Relaxed structures: amorphous Si74N26 at 2.458 g/cm³

A learned potential made each cell by melting and quenching, and DFT then relaxed it at 0 K.

A cell of the glass, at a fixed density (26 N and 74 Si atoms), relaxed in r2SCAN+rVV10:
100
Lattice="11.8168 0 0 0 11.8168 0 0 0 11.8168" pbc="T T T"
Si 9.376 3.512 0.178
N 9.158 0.25 0.265
Si 2.794 7.182 0.253
Si 5.737 4.944 0.421
Si 11.093 5.146 0.54
Si 3.371 4.679 0.647
Si 7.26 7.633 0.809
N 5.977 8.88 0.831
N 6.448 11.747 0.811
Si 0.524 0.48 1.479
N 0.932 2.171 1.452
N 6.572 6.133 1.493
Si 3.387 0.174 1.634
N 9.885 2.569 1.552
Si 9.998 8.874 1.575
Si 9.479 0.952 1.823
Si 6.729 1.369 1.837
Si 5.972 10.374 1.752
Si 11.408 3.273 1.869
Si 11.283 6.983 1.97
N 8.4 8.266 1.961
Si 2.366 2.948 2.09
Si 1.624 7.835 2.147
N 1.821 11.419 2.137
N 10.913 0.2 2.43
N 3.598 1.746 2.396
N 4.437 10.853 2.398
N 8.096 0.875 2.851
Si 1.677 9.982 3.151
N 6.918 10.192 3.211
Si 6.257 6.362 3.262
Si 10.68 10.515 3.262
Si 5.078 2.033 3.355
Si 7.446 8.533 3.417
N 1.764 3.691 3.519
Si 3.824 10.152 3.935
Si 0.058 3.846 4.01
Si 5.143 4.292 4.033
Si 7.831 11.452 4.037
Si 2.588 6.946 4.087
Si 11.101 6.147 4.197
N 0.276 10.094 4.239
N 9.358 10.722 4.34
Si 2.875 4.664 4.404
Si 4.626 7.988 4.442
Si 7.329 5.878 5.345
Si 10.562 2.45 5.392
N 7.174 0.158 5.612
Si 5.594 1.005 5.631
Si 0.843 7.169 5.605
Si 7.845 8.175 5.78
Si 9.491 9.794 5.782
Si 11.756 9.313 5.864
Si 9.516 6.266 5.998
Si 3.705 11.539 5.993
Si 5.785 4.476 6.37
Si 2.404 4.107 6.577
Si 4.534 7.966 6.762
Si 0.098 1.584 6.987
Si 2.452 1.697 7.046
Si 10.236 4.162 6.974
Si 0.513 5.352 7.109
N 9.278 10.866 7.134
Si 4.022 5.728 7.173
Si 7.795 11.773 7.297
Si 5.595 2.446 7.585
N 0.054 9.877 7.588
Si 3.473 9.878 7.702
Si 6.652 8.221 7.806
Si 10.321 10.249 8.356
Si 9.757 7.155 8.455
Si 7.576 1.935 8.748
Si 1.415 9.786 8.743
Si 8.796 3.977 8.813
Si 6.662 10.337 8.901
N 9.646 8.809 9.045
Si 3.632 2.061 9.134
Si 0.055 6.338 9.146
Si 11.432 1.005 9.178
Si 3.492 5.976 9.339
Si 7.655 6.612 9.516
N 10.449 11.399 9.606
Si 4.519 10.219 9.829
Si 1.831 7.64 9.891
Si 10.545 2.986 10.026
Si 2.723 4.002 10.292
N 7.75 10.446 10.316
Si 1.284 11.671 10.325
Si 0.404 4.489 10.443
Si 5.499 6.34 10.384
N 7.188 1.558 10.474
Si 8.823 9.06 10.568
Si 3.514 0.28 10.904
N 8.04 7.586 11.034
Si 7.604 0.052 11.319
Si 10.423 11.151 11.338
Si 4.807 8.376 11.408
N 10.002 9.514 11.747
Si 7.112 2.87 11.772
N 0.201 11.611 11.75

A cell of the glass, at a fixed density (26 N and 74 Si atoms), relaxed in r2SCAN+rVV10:
100
Lattice="11.8168 0 0 0 11.8168 0 0 0 11.8168" pbc="T T T"
Si 5.752 3.466 0.123
N 6.909 7.409 0.086
N 9.717 7.375 0.086
N 9.106 4.203 0.417
Si 5.632 6.326 0.488
Si 11.237 8.142 0.691
Si 7.773 10.352 0.689
Si 9.475 0.159 0.868
N 6.433 4.868 0.859
Si 1.324 6.815 0.896
N 6.187 11.117 0.943
N 8.401 1.54 0.957
Si 8.31 7.523 1.108
Si 2.985 8.428 1.115
N 5.646 2.358 1.445
Si 8.01 4.754 1.646
N 8.19 9.082 1.837
Si 2.543 0.148 2.067
Si 7.229 1.994 2.139
Si 1.747 3.322 2.053
N 8.351 6.292 2.363
Si 4.702 7.455 2.388
Si 4.259 2.268 2.514
Si 5.673 11.451 2.603
N 4.147 0.523 2.682
Si 11.64 9.506 2.685
Si 2.122 9.84 2.671
N 7.817 3.505 2.832
Si 10.774 11.711 2.797
Si 1.313 5.553 2.946
Si 0.852 1.381 3.184
N 6.89 0.762 3.27
Si 8.174 9.091 3.607
Si 5.721 9.282 3.702
Si 3.249 6.404 4.048
Si 8.897 6.747 4.03
Si 7.266 3.646 4.476
Si 11.291 6.381 4.5
Si 3.583 9.802 4.538
Si 9.332 11.026 4.54
Si 4.915 3.078 4.603
Si 7.621 0.738 4.858
Si 0.137 8.606 4.862
N 8.133 2.349 5.295
Si 2.396 8.093 5.441
Si 1.598 1.6 5.505
Si 3.942 4.846 5.698
Si 3.028 11.546 5.898
N 6.367 0.352 5.981
Si 8.052 5.573 6.195
Si 10.774 10.23 6.187
Si 1.91 3.878 6.346
Si 5.353 1.714 6.476
Si 0.183 5.514 6.647
Si 6.133 8.404 6.564
N 0.691 1.28 6.979
Si 8.102 2.788 6.98
Si 5.902 4.77 7.119
N 6.34 3.026 7.242
N 8.915 4.306 7.153
Si 6.226 10.863 7.188
Si 8.068 7.5 7.625
Si 2.724 8.175 7.749
Si 0.156 11.632 7.719
Si 9.625 9.18 7.835
Si 2.207 10.498 7.818
N 8.737 1.565 8.012
Si 4.225 0.033 8.055
Si 0.99 2.6 8.099
Si 10.37 4.619 8.084
N 11.166 3.115 8.376
Si 1.094 6.737 8.535
Si 4.839 7.416 8.491
Si 7.577 0.384 8.696
Si 10.163 1.866 8.978
N 11.137 0.443 9.148
Si 11.244 8.194 9.137
N 8.052 7.258 9.425
N 5.53 8.618 9.639
Si 8.815 10.504 9.697
N 10.104 5.249 9.751
Si 4.581 10.027 9.942
Si 6.037 1.685 9.962
Si 2.112 2.179 10.223
Si 4.213 3.303 10.167
Si 9.636 6.896 10.17
Si 4.261 5.732 10.257
Si 7.033 8.242 10.417
N 9.813 2.511 10.515
Si 10.697 11.385 10.65
Si 1.887 5.736 10.66
N 6.977 2.879 10.846
Si 0.24 9.529 10.825
N 7.798 9.714 10.875
Si 10.409 4.102 11.048
Si 2.548 9.826 11.049
Si 5.255 11.765 11.381
Si 2.858 0.292 11.55
Si 8.501 2.702 11.54
Si 0.964 3.723 11.571

A cell of the glass, at a fixed density (26 N and 74 Si atoms), relaxed in r2SCAN+rVV10:
100
Lattice="11.8168 0 0 0 11.8168 0 0 0 11.8168" pbc="T T T"
Si 10.258 0.497 0.039
N 6.82 8.689 0.141
Si 4.037 10.293 0.137
Si 8.508 8.199 0.258
Si 8.417 5.131 0.374
Si 5.075 2.034 0.604
Si 8.842 2.2 1
N 11.752 3.566 1.004
Si 3.559 8.145 1.036
Si 0.495 11.71 1.027
Si 6.242 5.57 1.112
Si 3.148 2.924 1.37
Si 0.252 6.9 1.363
Si 1.165 4.759 1.489
Si 5.863 7.918 1.525
N 9.477 5.054 1.729
Si 4.811 0.03 1.777
Si 10.335 3.555 2.02
N 8.82 7.848 1.97
Si 6.782 2.044 2.107
Si 2.011 1.101 2.317
Si 9.972 6.562 2.396
N 6.35 0.399 2.61
Si 1.73 8.14 2.582
Si 0.443 10.154 2.787
N 3.358 11.808 2.809
Si 6.127 4.156 3.198
N 6.338 8.51 3.185
Si 2.349 3.845 3.416
Si 8.093 8.596 3.379
N 8.453 10.264 3.5
Si 10.126 10.728 3.871
Si 7.271 11.53 3.888
Si 1.101 2.059 4.272
Si 10.718 2.885 4.26
N 1.296 10.686 4.28
Si 3.025 10.899 4.263
Si 9.253 0.973 4.55
N 3.763 9.303 4.508
Si 5.502 9.197 4.616
Si 4.244 4.212 4.716
Si 9.336 6.261 4.657
N 8.832 7.946 4.85
Si 2.53 8.035 4.871
N 5.966 10.878 4.907
Si 7.297 5.127 5.034
N 10.628 9.963 5.419
N 3.367 0.013 5.701
Si 0.501 10.165 5.741
Si 10.43 4.539 5.967
Si 3.621 6.117 5.991
N 1.26 8.594 6.023
N 6.094 8.405 6.061
Si 9.385 8.977 6.143
Si 1.898 0.906 6.211
Si 5.046 11.699 6.187
Si 5.876 6.684 6.395
N 5.777 1.427 6.525
Si 8.302 3.687 6.667
Si 8.962 11.776 6.713
Si 4.747 2.851 6.765
N 8.199 10.137 6.786
N 0.666 11.572 6.822
Si 0.796 7.49 7.346
Si 6.619 9.514 7.335
Si 7.359 1.493 7.359
Si 0.373 5.194 7.448
N 5.276 10.638 7.58
Si 2.674 2.39 7.794
Si 11.079 0.061 7.923
Si 2.592 4.791 7.934
Si 10.349 8.033 8.066
Si 3.055 7.542 8.59
Si 7.906 4.538 8.741
Si 5.647 7.165 8.744
N 6.62 8.642 8.898
N 2.808 9.297 8.868
Si 4.105 10.527 8.922
Si 5.579 3.867 8.991
Si 10.916 9.965 9.245
Si 3.223 0.834 9.497
Si 9.329 6.337 9.577
Si 7.313 0.784 9.723
Si 11.475 5.477 9.722
Si 10.9 1.734 9.873
Si 1.357 9.516 9.919
Si 8.716 2.725 10.001
Si 5.267 1.792 10.168
N 7.711 10.905 10.275
Si 6.537 9.585 10.426
N 4.943 10.178 10.443
Si 5.237 5.665 10.569
Si 0.823 7.303 10.834
Si 9.292 10.351 10.947
Si 0.206 3.58 11.051
Si 3.068 6.538 11.072
Si 2.072 11.345 11.189
N 8.817 6.649 11.254
Si 2.442 4.222 11.36
N 8.604 3.488 11.571

A cell of the glass, at a fixed density (26 N and 74 Si atoms), relaxed in r2SCAN+rVV10:
100
Lattice="11.8168 0 0 0 11.8168 0 0 0 11.8168" pbc="T T T"
Si 0.531 3.68 0.002
Si 6.097 3.041 0.239
N 1.182 5.294 0.309
Si 6.435 7.348 0.296
Si 8.482 0.105 0.637
Si 2.144 2.062 0.73
Si 4.694 11.134 0.9
Si 10.312 3.267 1.146
N 10.158 8.729 1.072
Si 11.15 10.183 1.134
Si 6.863 10.297 1.137
Si 3.433 7.347 1.181
N 10.144 11.604 1.225
Si 7.896 5.935 1.402
Si 4.195 3.225 1.546
N 5.138 7.011 1.46
Si 7.407 1.818 1.781
Si 1.521 5.783 1.977
Si 5.176 1.231 2.133
Si 10.789 1.186 2.085
Si 3.31 9.559 2.125
Si 9.545 7.526 2.217
Si 5.761 5.778 2.565
Si 1.258 0.983 2.662
N 4.503 4.554 2.691
Si 1.153 10.399 2.709
N 1.875 4.436 3.097
Si 11.306 6.277 3.143
Si 10.404 4.048 3.319
Si 6.804 9.953 3.588
Si 7.737 2.073 4.049
Si 3.338 4.68 3.995
N 1.533 1.892 4.143
Si 0.739 3.483 4.051
Si 8.441 8.299 4.13
N 5.959 6.247 4.247
Si 4.57 9.358 4.226
Si 9.961 1.485 4.263
N 3.216 6.325 4.645
Si 0.54 9.202 4.702
Si 8.578 4.05 5.022
Si 7.554 6.276 5.008
Si 7.217 0.015 5.092
Si 4.712 7.118 5.112
N 3.574 3.426 5.228
Si 2.738 1.872 5.433
Si 0.018 5.959 5.405
Si 1.893 7.173 5.504
N 0.449 4.242 5.601
N 3.881 0.596 5.737
Si 10.031 9.026 5.66
Si 3.934 10.685 6.1
Si 10.187 1.215 6.521
Si 5.504 0.628 6.587
Si 0.988 10.446 6.574
Si 8.967 11.043 6.582
N 1.656 2.031 6.834
Si 4.066 4.04 6.805
N 2.649 10.111 7.016
Si 1.069 3.633 7.092
Si 10.771 7.211 7.127
Si 0.523 0.766 7.246
Si 5.09 6.087 7.242
N 2.362 7.393 7.191
N 5.215 10.85 7.322
Si 7.392 6.009 7.398
Si 7.996 3.676 7.508
N 2.503 4.468 7.491
Si 5.793 2.604 7.858
Si 2.736 8.825 8.136
Si 2.48 5.977 8.236
Si 0.003 9.107 8.235
N 11.701 3.947 8.327
N 4.114 6.07 8.748
Si 11.389 5.623 8.868
Si 5.196 10.13 8.932
N 4.228 8.687 8.989
Si 8.608 10.881 8.976
N 1.472 9.121 9.251
N 1.212 6.079 9.412
Si 7.548 7.087 9.475
Si 0.203 0.6 9.571
Si 11.35 2.918 9.735
Si 8.974 3.012 9.66
Si 10.615 10.229 9.877
Si 4.448 7.209 9.959
Si 7.184 9.336 9.97
Si 5.82 1.693 10.12
Si 8.05 0.924 10.224
Si 4.338 11.707 10.443
Si 9.665 6.175 10.472
N 6.046 6.823 10.5
Si 2.093 0.217 10.899
Si 1.09 9.632 10.909
Si 1.542 6.608 11.017
N 3.226 7.104 11.24
Si 10.665 8.16 11.297
N 0.607 7.996 11.482
Si 8.673 4.354 11.67
N 6.919 9.003 11.756

A cell of the glass, at a fixed density (26 N and 74 Si atoms), relaxed in r2SCAN+rVV10:
100
Lattice="11.8168 0 0 0 11.8168 0 0 0 11.8168" pbc="T T T"
Si 7.33 3.434 0.106
Si 9.475 11.683 0.091
Si 11.054 1.784 0.198
Si 4.335 7.097 0.249
N 4.284 8.833 0.32
Si 1.399 0.976 0.42
Si 8.478 7.517 0.747
Si 0.468 9.028 0.967
Si 5.68 11.735 1.021
Si 11.431 5.703 1.086
Si 3.792 3.826 1.291
Si 1.609 6.934 1.296
Si 7.877 0.043 1.842
Si 4.944 9.585 1.787
Si 10.889 3.494 1.85
Si 4.5 1.678 1.993
Si 8.583 3.577 2.082
Si 4.54 5.917 2.263
Si 6.894 8.366 2.258
Si 2.302 1.203 2.532
Si 10.157 7.04 2.503
Si 10.63 9.302 2.721
Si 8.35 9.967 3.094
Si 2.396 3.538 3.336
Si 7.86 1.809 3.43
Si 2.706 6.884 3.508
Si 6.443 6.439 3.579
Si 8.33 5.149 3.713
Si 0.168 3.393 3.923
Si 5.58 2.042 4.023
N 9.704 6.243 3.992
Si 3.899 8.953 3.978
Si 1.62 11.66 4.252
Si 11.473 10.368 4.636
Si 4.113 3.703 4.966
Si 5.455 0.02 5.324
Si 0.49 1.517 5.306
N 11.492 4.407 5.255
N 6.161 6.818 5.268
Si 7.381 10.085 5.262
Si 10.593 5.882 5.435
Si 5.675 8.493 5.497
Si 3.296 10.741 5.482
Si 8.509 1.703 5.704
Si 8.363 4.187 5.835
Si 10.417 0.378 5.92
N 11.706 7.095 5.982
N 4.303 4.902 6.242
Si 1.658 6.758 6.152
Si 11.294 8.765 6.387
Si 5.801 5.748 6.543
N 1.171 2.387 6.647
N 9.455 5.338 6.649
Si 0.471 3.962 6.733
N 6.923 4.465 6.727
N 1.702 5.14 6.907
Si 9.089 9.485 6.974
Si 6.705 0.739 7.107
Si 3.187 4.632 7.588
Si 2.375 11.05 7.742
Si 2.146 1.806 7.948
N 3.496 2.914 7.869
Si 5.378 8.457 7.906
N 5.64 6.689 8.021
N 6.254 2.054 8.135
N 11.277 3.873 8.113
Si 10.192 11.296 8.074
Si 6.97 3.619 8.204
Si 9.826 4.75 8.221
Si 0.306 9.91 8.344
Si 3.254 9.079 8.706
N 8.581 3.671 8.763
Si 4.834 2.609 8.915
N 6.58 9.374 8.88
Si 6.625 11.149 9.013
N 3.368 5.469 9.148
Si 8.233 8.798 9.057
N 5.669 4.145 9.206
Si 5.059 5.742 9.374
N 1.503 2.39 9.489
N 9.994 5.893 9.538
Si 0.147 3.445 9.633
Si 8.672 0.366 9.74
Si 8.483 6.656 9.919
N 4.167 1.55 10.135
Si 8.922 2.704 10.2
N 0.769 4.984 10.237
Si 11.633 8.64 10.459
Si 4.941 0.002 10.58
N 10.67 2.746 10.564
Si 2.437 5.231 10.623
Si 11.378 6.215 10.572
Si 2.673 2.225 10.81
N 5.458 6.389 10.923
Si 3.568 9.853 10.877
Si 9.417 9.311 11.105
Si 7.053 5.732 11.426
N 3.017 3.81 11.506
Si 1.495 10.615 11.524
N 2.688 6.568 11.711

A cell of the glass, at a fixed density (26 N and 74 Si atoms), relaxed in r2SCAN+rVV10:
100
Lattice="11.8168 0 0 0 11.8168 0 0 0 11.8168" pbc="T T T"
Si 5.519 5.321 0.127
Si 0.281 8.034 0.08
Si 7.882 8.299 0.081
N 2.605 1.819 0.31
Si 3.187 5.59 0.29
Si 3.357 10.449 0.27
N 4.625 11.62 0.448
Si 9.03 10.327 0.475
Si 1.055 4.659 0.675
N 3.798 8.815 0.74
Si 0.449 10.314 0.802
Si 9.396 3.321 0.943
Si 4.089 1.323 1.099
Si 5.54 3.22 1.24
N 2.049 10.864 1.342
Si 7.556 2.012 1.397
Si 1.398 2.492 1.393
Si 6.847 6.782 1.542
Si 10.993 1.711 1.769
Si 9.003 5.416 2.082
Si 10.685 7.115 2.075
Si 10.517 11.152 2.074
Si 4.239 8.353 2.383
Si 3.092 6.261 2.544
N 5.926 7.782 2.72
Si 0.762 5.898 2.767
N 3.701 0.906 2.904
Si 2.59 11.043 2.986
Si 4.306 4.246 3.099
Si 2.699 2.459 3.287
N 3.742 9.746 3.337
N 9.783 7.82 3.503
Si 7.333 1.775 3.741
N 10.178 10.772 3.736
N 9.171 5.07 3.832
Si 10.848 2.137 4.058
Si 9.365 9.336 4.214
N 7.644 9.598 4.158
N 1.498 11.29 4.194
Si 5.047 1.058 4.269
Si 6.651 8.191 4.264
Si 8.974 3.469 4.545
N 8.019 0.463 4.652
Si 9.239 6.589 4.681
Si 9.764 0.278 4.82
Si 1.147 2.636 4.922
Si 0.979 4.933 4.918
N 5.379 11.284 4.895
Si 4.293 9.912 4.985
N 7.56 6.932 5.062
Si 7.053 10.927 5.122
Si 4.988 4.511 5.312
N 5.354 8.617 5.329
Si 1.426 10.534 5.675
N 9.703 9.173 5.908
Si 2.981 5.503 6.004
N 10.372 6.612 6.011
N 0.731 8.829 5.972
Si 4.563 2.39 6.169
N 3.025 9.896 6.157
Si 6.619 6.012 6.253
N 3.266 7.166 6.436
Si 10.987 8.203 6.48
N 9.943 11.761 6.521
Si 11.154 5.153 6.626
Si 4.956 7.58 6.657
Si 9.652 3.303 6.846
Si 2.222 8.48 6.809
N 7.405 10.559 6.813
Si 2.249 2.226 6.905
Si 9.121 10.328 7.063
Si 1.11 0.274 7.576
Si 10.545 1.127 7.643
Si 2.46 4.325 7.906
Si 6.257 10.391 8.093
Si 5.812 2.466 8.234
N 11.003 8.244 8.215
Si 7.442 5.767 8.5
N 1.836 8.494 8.514
Si 8.175 3.568 8.668
Si 0.54 5.357 8.691
Si 4.988 0.384 8.834
Si 5.046 8.198 8.933
Si 9.875 9.288 9.022
Si 0.462 7.667 9.226
Si 2.681 0.118 9.36
Si 4.152 3.783 9.387
Si 5.385 5.828 9.683
Si 8.292 7.689 9.679
Si 2.989 8.879 9.714
Si 9.668 0.87 9.938
Si 6.58 9.369 10.205
Si 2.42 2.285 10.442
Si 0.297 3.793 10.407
N 2.82 10.492 10.424
Si 9.816 3.112 10.468
Si 10.78 10.761 10.73
Si 5.754 11.518 10.903
Si 7.843 0.391 11.492
Si 2.663 7.735 11.7
